Relaxed surfaces of IrMn2 (Cmmm)

Miller indices refer to the conventional cell with roughly a = 11.7 Å, b = 3.9 Å, c = 3.7 Å. A slab's termination, or an adsorbate's site, needn't be the most stable one. Unless it was free, the lattice is the bulk crystal's, which may come from another functional.

A (311) slab (20 Ir and 40 Mn atoms), relaxed in r2SCAN:
60
Lattice="5.3252 0 0 2.4393 14.1442 0 0 0 23.1942" pbc="T T F"
Mn 2.662 3.124 7.068
Mn 4.016 5.56 7.109
Mn 3.882 10.196 7.068
Mn 5.236 12.632 7.109
Mn 4.087 0.916 7.226
Mn 1.35 5.568 7.204
Mn 5.307 7.988 7.226
Mn 2.569 12.64 7.204
Ir 1.404 0.806 7.29
Ir 5.335 3.221 7.329
Ir 2.624 7.878 7.29
Ir 6.554 10.293 7.329
Mn 5.408 1.633 9.395
Ir 2.756 1.754 9.434
Mn 1.369 4.06 9.396
Mn 4.016 4.072 9.376
Ir 5.321 6.373 9.37
Mn 2.678 6.475 9.434
Mn 6.628 8.705 9.395
Ir 3.975 8.826 9.434
Mn 2.588 11.132 9.396
Mn 5.236 11.144 9.376
Ir 6.54 13.445 9.37
Mn 3.898 13.547 9.434
Mn 2.816 0.147 11.555
Ir 0.153 0.234 11.627
Mn 1.443 2.565 11.597
Mn 4.106 2.565 11.597
Ir 2.733 4.895 11.568
Mn 5.395 4.982 11.639
Mn 4.035 7.219 11.555
Ir 1.373 7.306 11.627
Mn 2.663 9.637 11.597
Mn 5.325 9.637 11.597
Ir 3.953 11.967 11.568
Mn 6.615 12.054 11.639
Mn 1.517 1.069 13.798
Mn 4.195 1.058 13.818
Ir 5.455 3.376 13.76
Mn 2.803 3.496 13.8
Mn 1.427 5.726 13.76
Ir 4.11 5.828 13.824
Mn 2.737 8.141 13.798
Mn 5.414 8.13 13.818
Ir 6.675 10.448 13.76
Mn 4.023 10.569 13.8
Mn 2.647 12.798 13.76
Ir 5.33 12.901 13.824
Ir 2.876 1.908 15.866
Ir 1.482 4.324 15.904
Ir 4.096 8.98 15.866
Ir 2.701 11.396 15.904
Mn 4.124 4.213 15.968
Mn 2.756 6.634 15.991
Mn 5.343 11.285 15.968
Mn 3.975 13.706 15.991
Mn 5.549 2.005 16.126
Mn 5.414 6.642 16.085
Mn 6.769 9.077 16.126
Mn 6.634 13.714 16.085

A (100) slab (4 Ir and 8 Mn atoms), relaxed in r2SCAN:
12
Lattice="3.7125 0 0 0 3.8177 0 0 0 24.2027" pbc="T T F"
Mn 1.856 1.909 7.013
Ir 0 0 7.375
Mn 1.856 0 9.169
Mn 0 1.909 9.169
Ir 0 0 11.082
Mn 1.856 1.909 11.21
Mn 1.856 0 12.993
Ir 0 1.909 13.121
Mn 0 0 15.034
Mn 1.856 1.909 15.034
Ir 0 1.909 16.827
Mn 1.856 0 17.19

A (511) slab (24 Ir and 48 Mn atoms), relaxed in r2SCAN:
72
Lattice="5.3252 0 0 2.2904 17.7031 0 0 0 24.3818" pbc="T T F"
Mn 2.677 2.335 7.172
Mn 6.485 11.187 7.172
Ir 5.298 2.687 7.392
Ir 3.781 11.539 7.392
Mn 3.964 4.88 7.722
Mn 2.447 13.731 7.722
Mn 1.333 4.821 7.813
Mn 5.141 13.673 7.813
Mn 5.3 7.177 8.425
Mn 3.782 16.028 8.425
Ir 2.612 7.063 8.457
Ir 6.42 15.915 8.457
Mn 0.075 0.511 8.76
Mn 3.882 9.363 8.76
Ir 2.754 0.531 9.023
Ir 1.237 9.382 9.023
Mn 1.365 2.828 9.578
Mn 4.02 2.858 9.557
Mn 2.502 11.709 9.557
Mn 5.173 11.68 9.578
Ir 5.321 5.091 10.119
Ir 3.804 13.942 10.119
Mn 2.674 5.186 10.192
Mn 6.481 14.038 10.192
Mn 1.3 7.338 10.719
Mn 5.108 16.189 10.719
Ir 3.982 7.463 10.757
Ir 2.465 16.315 10.757
Mn 1.441 0.844 11.297
Mn 4.127 0.849 11.293
Mn 2.61 9.701 11.293
Mn 5.249 9.695 11.297
Ir 2.737 3.117 11.851
Ir 6.545 11.969 11.851
Mn 5.399 3.176 11.97
Mn 3.882 12.027 11.97
Mn 4.032 5.372 12.412
Mn 2.514 14.224 12.412
Ir 1.369 5.431 12.531
Ir 5.177 14.282 12.531
Mn 2.664 7.704 13.084
Mn 5.304 7.699 13.089
Mn 3.786 16.55 13.089
Mn 6.472 16.556 13.084
Ir 5.449 1.085 13.625
Ir 3.931 9.937 13.625
Mn 2.805 1.21 13.663
Mn 6.613 10.062 13.663
Mn 1.432 3.362 14.189
Mn 5.24 12.214 14.189
Ir 4.11 3.457 14.262
Ir 2.592 12.309 14.262
Mn 2.74 5.72 14.803
Mn 5.411 5.69 14.825
Mn 3.894 14.542 14.825
Mn 6.548 14.572 14.803
Ir 1.351 8.017 15.359
Ir 5.159 16.869 15.359
Mn 4.031 8.037 15.621
Mn 2.514 16.889 15.621
Ir 1.493 1.485 15.924
Ir 5.301 10.337 15.924
Mn 4.131 1.371 15.957
Mn 2.614 10.223 15.957
Mn 2.772 3.727 16.568
Mn 6.58 12.578 16.568
Mn 5.466 3.669 16.66
Mn 3.949 12.52 16.66
Ir 4.133 5.861 16.99
Ir 2.615 14.713 16.99
Mn 1.428 6.213 17.21
Mn 5.236 15.065 17.21

A (111) slab (16 Ir and 32 Mn atoms), relaxed in r2SCAN:
48
Lattice="5.3252 0 0 2.5881 11.9745 0 0 0 23.8527" pbc="T T F"
Mn 4.073 1.74 7.175
Mn 2.705 7.727 7.175
Ir 1.411 1.48 7.375
Ir 5.368 7.467 7.375
Mn 1.44 5.345 7.923
Mn 5.397 11.332 7.923
Mn 4.085 5.366 8.039
Mn 2.717 11.353 8.039
Mn 5.424 3.143 8.914
Ir 2.752 3.26 8.895
Mn 4.055 9.13 8.914
Ir 6.709 9.248 8.895
Ir 4.122 0.973 9.729
Ir 2.754 6.961 9.729
Mn 1.469 1.065 9.802
Mn 5.426 7.052 9.802
Mn 1.439 4.81 10.605
Mn 4.093 4.794 10.639
Mn 2.725 10.782 10.639
Mn 5.396 10.798 10.605
Mn 2.817 2.538 11.48
Ir 5.474 2.65 11.519
Mn 6.774 8.526 11.48
Ir 4.105 8.637 11.519
Ir 1.518 0.38 12.334
Ir 5.475 6.367 12.334
Mn 4.174 0.491 12.372
Mn 2.806 6.478 12.372
Mn 1.53 4.222 13.214
Mn 4.184 4.206 13.248
Mn 2.815 10.193 13.248
Mn 5.486 10.21 13.214
Mn 5.522 1.965 14.05
Ir 2.869 2.056 14.123
Mn 4.154 7.952 14.05
Ir 6.826 8.043 14.123
Mn 5.525 5.874 14.939
Mn 4.156 11.861 14.939
Ir 2.871 5.756 14.957
Ir 6.827 11.743 14.957
Mn 1.538 3.651 15.814
Mn 5.494 9.638 15.814
Mn 4.183 3.672 15.93
Mn 2.814 9.659 15.93
Ir 5.58 1.549 16.478
Ir 4.212 7.537 16.478
Mn 2.918 1.289 16.677
Mn 6.875 7.277 16.677
